Relaxed structures from a DFT study of these cases:
- Ge on Zn's site with added H near the interface of amorphous HfO2 on amorphous InGaZn4O7
- Ge on Zn's site near the interface of amorphous HfO2 on amorphous InGaZn4O7

They can include metastable forms and reference structures, such as a clean host or a free molecule. Learned potentials proposed many of the starting structures, and made any amorphous part.

A periodic cell (Ga11GeHHf40In11O157Zn43, charge +3), relaxed in r2SCAN:
264
Lattice="11 0 0 0 11 0 0 0 26.5684" pbc="T T T"
O 4.394 8.607 0.123
O 2.948 6.471 0.639
O 10.96 7.116 0.557
In 1.522 2.506 0.835
O 6.781 8.969 0.903
O 9.72 9.495 0.889
Zn 0.161 10.789 1.03
Zn 7.322 7.101 1.087
O 6.16 5.545 1.31
Zn 5.893 1.787 1.437
Zn 2.833 8.369 1.388
O 1.32 4.465 1.469
O 1.845 9.959 1.527
O 5.163 10.971 1.542
In 7.989 10.519 1.566
Zn 4.404 6.002 1.938
O 10.879 1.572 2.003
Zn 3.322 0.038 2.176
Zn 10.166 7.927 2.166
O 7.803 1.439 2.302
O 2.627 1.844 2.49
Zn 5.535 9.146 2.466
O 5.415 3.223 2.622
O 8.906 4.13 2.617
Ga 9.312 2.368 2.705
Zn 6.934 4.356 2.654
O 8.42 7.232 2.763
O 4.232 7.813 2.829
Zn 1.466 5.157 3.22
O 3.443 5.426 3.605
O 7.026 9.947 3.585
Zn 0.98 1.827 3.719
In 3.725 3.209 3.731
O 0.101 6.481 3.664
O 10.223 9.146 3.93
In 9.062 5.672 4.079
O 3.963 10.577 4.059
Zn 8.157 8.598 4.335
Zn 5.773 0.201 4.406
O 9.945 1.891 4.464
O 1.713 3.505 4.455
Ga 3.637 7.091 4.505
O 7.112 4.856 4.597
O 2.172 8.332 4.588
Zn 10.077 10.953 4.589
Ga 0.388 7.931 4.768
O 5.014 2.038 5.039
O 1.207 0.261 5.134
Ga 2.691 10.019 5.181
Zn 6.343 3.35 5.41
O 8.248 7.176 5.644
O 5 7.375 5.706
Zn 1.02 4.613 5.928
O 10.03 4.918 5.866
Zn 6.498 6.15 5.985
Zn 9.518 3.024 6.052
O 8.878 10.55 6.064
O 2.28 6.041 6.296
O 5.978 10.84 6.471
O 0.057 7.942 6.59
Ga 1.106 1.251 6.706
Zn 4.601 1.296 6.743
O 7.727 2.447 6.754
O 5.372 4.535 6.843
Zn 5.305 8.968 6.758
O 3.24 9.453 6.904
Ga 7.654 0.551 6.961
O 0.367 2.893 6.959
Zn 10.064 9.558 7.161
In 9.444 6.502 7.266
O 2.807 1.092 7.436
Zn 3.723 5.33 7.358
Zn 2 7.623 7.513
O 0.173 0.115 7.879
O 7.677 5.497 8.03
In 6.594 3.668 8.362
O 6.25 8.306 8.376
O 5.218 2.05 8.474
Ga 2.675 10.401 8.494
O 9.188 8.403 8.571
Zn 0.566 3.81 8.711
O 7.807 0.289 8.796
O 10.742 5.612 8.759
O 3.505 6.81 8.772
O 2.518 4.089 8.887
O 1.591 8.937 8.989
Zn 3.313 2.353 9.177
Zn 5.763 0.539 9.47
Zn 4.525 8.276 9.529
Ga 0.358 0.848 9.568
In 6.734 6.465 9.596
O 4.26 10.223 9.58
In 7.496 9.35 9.798
O 2.177 0.741 9.906
O 10.642 2.47 9.861
In 10.707 8.792 9.891
O 5.335 4.938 10.055
O 7.351 3.207 10.406
In 3.279 5.432 10.353
Zn 8.113 1.435 10.49
Ga 10.291 5.84 10.478
O 8.483 6.155 10.883
O 6.037 7.976 10.903
O 10.86 10.638 10.854
O 6.788 0.044 11.078
O 4.04 2.257 11.057
O 0.561 7.231 11.053
O 8.898 8.905 11.343
Zn 5.577 3.431 11.373
In 3.606 0.133 11.505
H 1.019 10.143 11.491
Zn 8.409 4.308 11.646
O 3.53 7.389 11.628
O 10.486 4.525 11.721
Zn 10.724 2.567 11.819
Ge 1.911 7.916 12.018
O 1.851 9.703 11.991
O 2.372 4.784 12.163
Zn 9.416 10.569 12.227
O 9.047 1.525 12.268
Zn 2.699 2.722 12.433
Zn 8.303 7.437 12.522
Ga 5.158 8.037 12.634
O 4.796 9.841 12.647
O 0.994 1.853 13.044
Zn 6.476 10.832 13
Zn 0.533 5.438 13.142
O 5.157 4.048 13.188
O 3.706 1.005 13.45
O 6.556 7.035 13.391
O 8.214 4.094 13.535
O 1.477 7.285 13.581
O 6.561 1.65 13.812
Zn 3.524 5.013 13.792
O 9.635 6.653 13.775
Ga 8.301 2.27 13.902
O 10.26 9.972 13.856
Zn 0.956 0.029 13.974
Zn 6.517 5.098 13.971
O 7.293 9.579 14.238
O 2.938 3.203 14.417
Zn 10.686 8.143 14.42
O 4.51 8.172 14.581
Zn 4.046 10.323 14.592
Hf 4.825 2.262 14.713
O 10.95 4.335 14.656
O 2.157 9.781 14.935
Hf 1.131 2.773 15.083
O 9.389 1.512 15.169
Hf 9.267 5.294 15.354
Hf 8.819 10.287 15.43
O 3.037 5.802 15.456
Hf 2.597 7.775 15.48
Hf 6.552 7.855 15.53
O 7.274 5.9 15.594
O 1.001 0.955 15.759
O 4.776 0.696 16.005
O 5.079 3.811 16.028
O 0.661 7.657 16.052
O 8.527 8.303 16.092
O 8.226 3.735 16.167
O 7.595 0.436 16.541
O 10.422 9.864 16.568
O 1.843 3.401 16.847
O 5.368 6.607 16.965
O 5.889 9.129 16.963
Hf 1.411 10.357 17.014
O 9.773 5.987 17.129
Hf 8.777 2.073 17.232
Hf 3.385 4.725 17.201
O 2.951 8.828 17.166
Hf 6.618 4.703 17.375
Hf 10.242 7.95 17.54
Hf 5.871 0.102 17.677
O 10.231 3.481 18.068
O 2.047 0.78 18.185
Hf 4.524 7.943 18.205
O 10.211 0.955 18.252
O 7.261 2.871 18.293
O 3.004 6.332 18.357
O 4.908 4.313 18.503
Hf 0.912 2.35 18.557
O 0.544 9.285 18.64
O 7.664 5.807 18.713
O 8.837 8.665 18.902
O 7.494 0.311 19.002
O 4.75 9.917 18.956
O 5.12 1.529 19.201
O 2.316 3.881 19.214
Hf 9.549 5.122 19.198
O 0.203 6.725 19.199
Hf 9.329 10.626 19.605
O 5.644 7.442 19.834
Hf 4.192 3.28 20.108
Hf 1.782 5.692 20.152
Hf 7.195 2.022 20.322
Hf 7.678 7.731 20.303
O 8.634 3.653 20.38
O 0.601 2.047 20.521
Hf 1.136 8.883 20.489
Hf 4.379 0.022 20.562
O 2.418 10.399 20.629
O 2.706 7.573 20.711
O 8.97 1.158 20.837
O 10.918 4.688 20.767
O 8.951 6.41 20.936
O 10.857 10.392 21.045
O 5.902 3.455 21.109
O 3.353 1.734 21.169
O 3.538 4.983 21.236
O 8.339 9.538 21.264
O 6.168 0.557 21.443
Hf 9.976 2.776 21.606
Hf 4.697 7.383 21.696
Hf 1.591 0.832 21.88
O 4.728 9.461 21.862
O 10.959 7.957 22.039
O 6.719 7.997 22.164
O 1.386 5.891 22.34
Hf 10.17 5.924 22.511
O 5.75 5.899 22.65
O 7.861 2.561 22.669
Hf 6.596 10.049 22.716
O 1.67 3.129 22.893
Hf 9.926 9.879 22.882
O 10.825 1.152 22.978
Hf 6.526 4.081 22.991
O 1.527 9.704 22.982
O 10.281 3.961 23.242
Hf 2.878 4.577 23.16
O 3.59 7.351 23.381
O 8.261 5.492 23.455
Hf 1.55 7.676 23.461
O 8.294 10.892 23.549
O 4.602 3.473 23.625
O 2.46 0.926 23.758
O 8.866 8.258 23.768
Hf 7.109 7.094 24.104
O 5.719 0.603 24.234
Hf 0.472 2.482 24.529
O 10.957 6.728 24.483
O 6.071 8.91 24.501
Hf 7.747 1.502 24.655
O 2.439 5.69 24.824
O 10.755 9.718 24.787
Hf 4.074 1.866 24.863
Zn 9.101 4.162 24.939
O 7.158 3.568 24.98
Hf 1.839 10.427 24.987
O 9.519 2.099 25.155
O 5.606 6.116 25.255
O 2.132 8.417 25.281
O 2.371 2.944 25.518
Hf 3.915 7.153 25.461
Hf 9.855 8.106 25.653
O 3.652 0.029 25.804
O 10.95 4.123 25.76
O 8.193 7.01 25.909
O 0.837 0.895 26.04
Hf 5.55 10.183 26.066
O 7.268 0.395 26.316
Zn 5.886 4.395 26.267
O 5.071 2.611 26.412
Hf 1.09 5.641 26.404

A periodic cell (Ga11GeHHf40In11O157Zn43, charge +3), relaxed in r2SCAN:
264
Lattice="11 0 0 0 11 0 0 0 26.5684" pbc="T T T"
O 4.38 8.611 0.144
O 10.943 7.137 0.569
O 2.92 6.493 0.669
In 1.564 2.539 0.783
O 6.77 8.983 0.926
O 9.716 9.526 0.9
Zn 0.15 10.827 1.037
Zn 7.33 7.125 1.125
O 6.17 5.559 1.31
Zn 5.912 1.806 1.418
O 1.319 4.473 1.443
Zn 2.832 8.383 1.434
O 1.849 9.985 1.472
O 5.181 10.993 1.539
In 7.987 10.536 1.585
Zn 4.425 6.034 1.941
O 10.911 1.61 1.979
Zn 3.327 0.066 2.128
Zn 10.176 7.975 2.174
O 7.832 1.471 2.29
O 2.668 1.885 2.435
Zn 5.535 9.181 2.512
O 5.476 3.227 2.629
O 8.959 4.163 2.585
Zn 6.986 4.376 2.636
Ga 9.345 2.395 2.692
O 8.439 7.273 2.781
O 4.252 7.823 2.86
Zn 1.49 5.172 3.192
O 3.468 5.431 3.581
O 0.148 6.527 3.63
O 7.051 9.982 3.587
Zn 1.013 1.868 3.672
In 3.765 3.226 3.712
O 10.258 9.199 3.911
O 4.007 10.595 3.997
In 9.122 5.704 4.06
Zn 5.795 0.268 4.375
O 1.754 3.531 4.431
Zn 8.217 8.675 4.376
O 9.979 1.924 4.452
Ga 3.599 7.091 4.517
O 2.192 8.404 4.529
O 7.185 4.878 4.567
Zn 10.128 10.995 4.628
Ga 0.419 7.98 4.739
O 5.034 2.075 5.046
O 1.286 0.335 5.075
Ga 2.741 10.071 5.144
Zn 6.402 3.369 5.38
O 8.306 7.223 5.651
O 10.097 4.977 5.846
O 4.977 7.302 5.78
Zn 1.103 4.669 5.913
Zn 9.572 3.08 6.037
Zn 6.632 6.168 5.974
O 8.909 10.507 6.062
O 2.359 6.151 6.177
O 5.998 10.849 6.398
Ga 1.204 1.346 6.637
O 0.106 7.986 6.556
O 7.777 2.455 6.708
Zn 5.349 8.989 6.737
Zn 4.674 1.329 6.772
O 5.485 4.568 6.804
Ga 7.673 0.548 6.913
O 0.435 2.968 6.913
O 3.276 9.504 6.869
Zn 4.025 5.73 7.075
Zn 10.144 9.606 7.235
In 9.518 6.566 7.276
O 2.864 1.14 7.447
Zn 1.997 7.716 7.462
O 0.232 0.216 7.752
O 7.754 5.515 8.013
O 6.361 8.354 8.341
In 6.654 3.671 8.353
O 5.263 2.071 8.497
Ga 2.67 10.46 8.471
O 3.608 6.947 8.64
O 7.735 0.309 8.733
Zn 0.6 3.867 8.682
O 10.802 5.656 8.731
O 9.352 8.43 8.652
O 2.511 4.043 8.907
O 1.578 9.012 8.928
Zn 3.343 2.348 9.198
Ga 0.282 0.955 9.448
Zn 4.646 8.387 9.465
Zn 5.791 0.597 9.599
In 6.819 6.494 9.571
O 4.24 10.289 9.587
O 10.611 2.595 9.814
In 7.671 9.385 9.762
O 2.064 0.749 9.912
O 5.422 4.936 10.004
In 3.378 5.488 10.102
In 10.841 8.96 10.08
Zn 8.325 1.387 10.393
O 7.397 3.138 10.39
O 10.168 10.902 10.41
Ga 10.351 5.883 10.451
O 8.525 6.121 10.878
O 6.065 7.981 10.86
O 0.611 7.217 11.025
O 6.947 0.008 11.085
O 4.115 2.128 11.064
Zn 5.597 3.405 11.328
O 8.977 8.863 11.422
In 3.41 0.018 11.514
Zn 8.483 4.239 11.582
O 3.537 7.275 11.638
O 10.542 4.57 11.726
Zn 10.783 2.599 11.775
O 2.439 4.68 11.853
O 1.725 9.628 11.945
Ge 1.934 7.902 12.037
Zn 9.421 10.619 12.222
O 9.097 1.601 12.299
Zn 2.786 2.716 12.394
H 2.907 5.183 12.531
Zn 8.331 7.41 12.492
Ga 5.152 7.993 12.56
O 4.778 9.801 12.603
Zn 6.473 10.786 12.94
O 1.055 1.857 12.979
O 5.22 4.084 13.171
Zn 0.258 5.55 13.246
O 6.588 7.072 13.358
O 3.677 0.927 13.483
O 8.277 4.099 13.511
O 1.473 7.169 13.571
O 6.557 1.612 13.814
Zn 6.662 5.149 13.82
O 9.616 6.652 13.841
Zn 1.008 10.982 13.83
Ga 8.299 2.274 13.874
O 10.229 10.014 13.858
O 2.971 3.234 14.328
O 7.22 9.6 14.304
Zn 10.637 8.2 14.434
Zn 4.085 4.878 14.515
O 4.493 8.089 14.56
Zn 4.061 10.217 14.558
Hf 4.813 2.12 14.701
O 10.91 4.295 14.718
O 2.15 9.74 14.888
Hf 1.171 2.763 15.034
O 9.316 1.512 15.204
Hf 9.245 5.28 15.437
Hf 2.555 7.744 15.438
Hf 8.789 10.322 15.436
Hf 6.561 7.87 15.514
O 7.249 5.904 15.575
O 1.007 0.927 15.654
O 2.932 5.781 15.662
O 4.754 0.63 16.023
O 4.992 3.788 15.999
O 0.619 7.672 16.036
O 8.529 8.305 16.088
O 8.163 3.752 16.196
O 7.568 0.414 16.604
O 10.394 9.886 16.568
O 1.819 3.336 16.842
Hf 1.395 10.34 16.944
O 5.339 6.542 16.998
O 5.874 9.088 16.982
O 2.934 8.768 17.131
Hf 8.736 2.081 17.236
O 9.764 5.998 17.192
Hf 3.267 4.711 17.408
Hf 6.561 4.698 17.38
Hf 10.228 7.971 17.555
Hf 5.84 0.072 17.719
O 1.987 0.755 18.142
O 10.191 3.487 18.076
Hf 4.507 7.916 18.201
O 10.146 0.957 18.265
O 7.201 2.826 18.298
O 4.865 4.241 18.532
O 2.99 6.339 18.547
Hf 0.85 2.314 18.552
O 0.555 9.275 18.599
O 7.62 5.759 18.714
O 8.821 8.646 18.925
O 4.695 9.882 18.965
O 7.422 0.25 19.066
O 5.071 1.491 19.226
O 2.265 3.877 19.222
Hf 9.509 5.118 19.232
O 0.201 6.76 19.277
Hf 9.279 10.619 19.623
O 5.611 7.438 19.858
Hf 4.151 3.24 20.172
Hf 7.154 1.998 20.337
Hf 1.726 5.666 20.271
Hf 7.643 7.734 20.337
O 8.602 3.629 20.38
O 0.556 2.007 20.513
Hf 1.07 8.834 20.466
O 2.373 10.352 20.645
Hf 4.332 10.982 20.582
O 10.874 4.672 20.796
O 8.933 1.147 20.854
O 2.607 7.54 20.911
O 8.897 6.39 20.963
O 10.812 10.346 21.038
O 5.873 3.437 21.124
O 3.306 1.694 21.18
O 3.463 4.89 21.321
O 8.293 9.529 21.28
O 6.116 0.554 21.473
Hf 9.95 2.768 21.615
Hf 4.674 7.365 21.732
Hf 1.544 0.795 21.898
O 4.709 9.441 21.879
O 10.933 7.91 22.042
O 6.694 7.984 22.198
O 1.335 5.808 22.425
Hf 10.113 5.933 22.572
O 7.832 2.552 22.683
O 5.732 5.881 22.654
Hf 6.58 10.041 22.728
O 1.566 3.028 22.846
Hf 9.928 9.857 22.911
O 10.774 1.11 22.995
Hf 6.491 4.068 23.013
O 1.416 9.697 23.009
Hf 2.787 4.454 23.248
O 10.223 3.947 23.263
O 3.614 7.394 23.434
Hf 1.57 7.65 23.43
O 8.229 5.483 23.503
O 4.572 3.434 23.614
O 8.278 10.872 23.565
O 2.499 0.849 23.737
O 8.873 8.225 23.768
Hf 7.085 7.095 24.14
O 5.707 0.598 24.251
Hf 0.397 2.47 24.534
O 10.955 6.742 24.502
O 6.081 8.919 24.525
Hf 7.726 1.486 24.658
O 2.432 5.696 24.842
O 10.707 9.76 24.84
Hf 4.071 1.821 24.857
O 7.116 3.548 24.999
Zn 9.058 4.16 24.98
Hf 1.814 10.411 25.006
O 9.48 2.099 25.202
O 5.584 6.111 25.268
O 2.102 8.407 25.272
O 2.347 2.985 25.389
Hf 3.895 7.154 25.492
Hf 9.846 8.12 25.673
O 3.635 0.025 25.836
O 10.928 4.138 25.758
O 8.176 7.032 25.932
O 0.847 0.934 26.032
Hf 5.543 10.178 26.097
O 7.251 0.408 26.33
Zn 5.851 4.391 26.288
O 4.998 2.625 26.427
Hf 1.064 5.67 26.401

A periodic cell (Ga11GeHHf40In11O157Zn43, charge +3), relaxed in r2SCAN:
264
Lattice="11 0 0 0 11 0 0 0 26.5684" pbc="T T T"
O 4.402 8.613 0.117
O 2.954 6.48 0.637
O 10.958 7.119 0.551
In 1.541 2.507 0.829
O 6.801 8.972 0.898
O 9.735 9.506 0.874
Zn 0.184 10.79 1.044
Zn 7.346 7.106 1.101
O 6.189 5.543 1.323
Zn 5.933 1.772 1.387
Zn 2.846 8.382 1.382
O 1.318 4.466 1.457
O 5.177 10.965 1.544
O 1.857 9.965 1.575
In 8.008 10.524 1.565
Zn 4.433 6.035 1.92
O 10.913 1.573 2.026
Zn 3.344 0.049 2.182
Zn 10.171 7.943 2.151
O 7.846 1.432 2.331
O 2.673 1.867 2.473
Zn 5.566 9.149 2.473
O 5.482 3.174 2.62
O 8.949 4.123 2.649
Zn 6.974 4.334 2.648
Ga 9.351 2.358 2.745
O 8.445 7.246 2.8
O 4.249 7.83 2.827
Zn 1.51 5.159 3.195
O 3.49 5.43 3.591
O 7.057 9.949 3.587
Zn 1.036 1.84 3.706
In 3.79 3.212 3.721
O 0.152 6.494 3.661
O 10.253 9.179 3.91
In 9.119 5.678 4.085
O 4 10.66 4.079
Zn 5.821 0.247 4.383
O 1.772 3.521 4.444
Zn 8.226 8.65 4.39
O 9.994 1.906 4.511
Ga 3.637 7.094 4.501
O 7.142 4.878 4.581
O 2.212 8.371 4.572
Ga 0.429 7.976 4.725
Zn 10.139 10.968 4.658
O 1.278 0.302 5.112
O 5.073 2.146 5.12
Ga 2.743 10.044 5.188
Zn 6.443 3.405 5.517
O 8.281 7.18 5.702
O 5.013 7.433 5.67
Zn 6.511 6.258 5.821
Zn 1.125 4.666 5.909
O 10.103 4.969 5.89
Zn 9.617 3.057 6.1
O 8.918 10.461 6.086
O 2.43 6.063 6.3
O 6.008 10.826 6.411
O 0.131 7.974 6.548
Ga 1.209 1.34 6.659
Zn 4.67 1.275 6.773
O 7.816 2.427 6.786
Zn 5.335 8.983 6.774
Ga 7.688 0.499 6.946
O 3.251 9.461 6.923
O 0.491 2.986 6.951
O 5.692 4.772 7.05
In 9.593 6.594 7.265
Zn 10.179 9.593 7.28
Zn 3.87 5.374 7.43
O 2.869 1.114 7.461
Zn 2.051 7.656 7.502
O 0.214 0.225 7.765
O 6.329 8.207 8.345
O 5.281 2.025 8.5
In 6.738 3.562 8.47
O 8.232 5.255 8.533
Ga 2.619 10.418 8.506
Zn 0.774 3.93 8.701
O 9.341 8.392 8.661
O 7.699 0.214 8.758
O 2.712 4.117 8.814
O 10.953 5.762 8.876
O 3.549 6.85 8.851
O 1.495 8.968 8.931
Zn 3.355 2.315 9.174
Ga 0.26 0.953 9.468
Zn 4.578 8.343 9.54
Zn 5.776 0.503 9.569
In 6.635 6.423 9.566
O 4.21 10.247 9.589
O 10.751 2.653 9.779
In 7.629 9.283 9.817
O 2.043 0.706 9.903
Ga 9.559 5.339 9.981
O 5.373 4.842 10.077
In 10.787 8.92 10.148
H 0.847 6.629 10.207
In 3.358 5.403 10.4
O 10.122 10.915 10.427
Zn 8.252 1.273 10.496
O 7.358 3.036 10.482
O 6.051 8.017 10.885
O 4.003 2.156 11.049
O 8.172 6.077 11.011
O 0.736 7.148 11.047
O 6.89 10.937 11.103
Zn 5.554 3.298 11.409
O 9 8.807 11.445
In 3.395 0.041 11.531
O 10.194 4.517 11.546
Zn 10.656 2.617 11.77
Zn 8.184 4.238 11.826
O 3.612 7.268 11.758
O 1.704 9.625 11.895
O 2.267 4.717 12.067
Ge 2.033 7.939 12.108
Zn 9.411 10.586 12.268
O 9.031 1.561 12.366
Zn 2.636 2.692 12.384
Zn 8.284 7.364 12.559
Ga 5.195 8.047 12.635
O 4.749 9.831 12.611
Zn 0.25 5.481 12.932
O 0.939 1.831 12.962
Zn 6.425 10.824 12.99
O 5.065 4.042 13.158
O 6.521 7.016 13.435
O 3.615 0.954 13.463
O 1.45 7.242 13.589
O 8.093 4.078 13.686
Zn 3.367 5.003 13.717
O 6.491 1.647 13.799
O 9.645 6.624 13.786
O 10.244 9.974 13.872
Zn 1.001 10.972 13.851
Ga 8.25 2.242 13.974
Zn 6.364 5.072 14.085
O 7.258 9.583 14.243
O 2.863 3.186 14.379
Zn 10.697 8.138 14.406
O 10.865 4.296 14.527
O 4.501 8.211 14.622
Zn 4.036 10.288 14.604
Hf 4.744 2.245 14.695
O 2.134 9.726 14.898
Hf 1.044 2.739 15.017
O 9.377 1.534 15.24
Hf 9.239 5.25 15.371
O 3.037 5.784 15.425
Hf 8.796 10.29 15.426
Hf 2.584 7.752 15.495
Hf 6.532 7.86 15.541
O 7.263 5.905 15.625
O 1.004 0.906 15.663
O 4.729 0.697 16.013
O 5.06 3.807 15.996
O 0.645 7.679 16.07
O 8.51 8.308 16.093
O 8.2 3.736 16.254
O 7.535 0.451 16.5
O 10.382 9.875 16.576
O 1.758 3.399 16.79
O 5.351 6.619 16.972
O 5.875 9.137 16.98
Hf 1.379 10.354 16.965
O 9.771 5.978 17.135
Hf 3.34 4.694 17.16
O 2.93 8.839 17.17
Hf 8.716 2.046 17.301
Hf 6.598 4.726 17.405
Hf 10.211 7.958 17.531
Hf 5.843 0.111 17.662
O 2.023 0.782 18.128
O 10.196 3.473 18.113
O 10.214 0.956 18.245
Hf 4.498 7.951 18.207
O 2.963 6.315 18.302
O 7.232 2.929 18.363
Hf 0.897 2.35 18.53
O 4.867 4.311 18.477
O 0.499 9.309 18.636
O 7.654 5.847 18.737
O 7.537 0.4 18.944
O 8.806 8.686 18.896
O 4.754 9.917 18.966
O 5.102 1.525 19.195
O 2.307 3.871 19.171
Hf 9.54 5.129 19.203
O 0.195 6.751 19.208
Hf 9.34 10.631 19.598
O 5.627 7.44 19.83
Hf 4.179 3.272 20.087
Hf 1.787 5.696 20.113
Hf 7.665 7.723 20.285
Hf 7.199 2.044 20.351
O 8.626 3.686 20.431
O 0.617 2.043 20.508
Hf 1.126 8.873 20.46
Hf 4.373 0.023 20.561
O 2.411 10.393 20.601
O 2.721 7.578 20.653
O 8.984 1.173 20.835
O 10.93 4.692 20.754
O 8.96 6.429 20.935
O 10.862 10.395 21.042
O 5.878 3.467 21.106
O 3.347 1.731 21.171
O 3.516 4.975 21.21
O 8.332 9.553 21.259
O 6.176 0.546 21.423
Hf 10.009 2.783 21.588
Hf 4.69 7.401 21.689
Hf 1.59 0.817 21.868
O 4.721 9.471 21.872
O 10.955 7.979 22.042
O 6.716 7.999 22.153
O 1.384 5.919 22.325
Hf 10.172 5.928 22.498
O 7.815 2.545 22.671
O 5.727 5.911 22.651
Hf 6.601 10.048 22.706
O 1.657 3.155 22.891
Hf 9.915 9.889 22.869
O 10.826 1.155 22.97
Hf 6.513 4.093 22.986
O 1.559 9.717 22.976
Hf 2.872 4.598 23.141
O 10.27 3.966 23.231
O 8.252 5.5 23.445
O 3.572 7.36 23.37
Hf 1.536 7.694 23.463
O 4.591 3.486 23.621
O 8.287 10.894 23.559
O 2.449 0.95 23.756
O 8.854 8.268 23.767
Hf 7.107 7.099 24.102
O 5.715 0.61 24.236
Hf 0.472 2.487 24.521
O 10.95 6.731 24.478
O 6.069 8.915 24.496
Hf 7.739 1.518 24.643
O 2.437 5.698 24.82
O 10.766 9.711 24.762
Hf 4.071 1.878 24.854
Zn 9.098 4.173 24.928
O 7.156 3.583 24.977
Hf 1.842 10.438 24.975
O 9.516 2.105 25.141
O 5.604 6.126 25.261
O 2.13 8.429 25.286
O 2.366 2.951 25.516
Hf 3.91 7.162 25.451
Hf 9.854 8.111 25.642
O 10.945 4.133 25.748
O 3.651 0.036 25.802
O 8.195 7.01 25.91
O 0.836 0.894 26.043
Hf 5.55 10.189 26.06
O 7.247 0.436 26.338
Zn 5.888 4.407 26.267
O 5.061 2.63 26.405
Hf 1.088 5.645 26.395
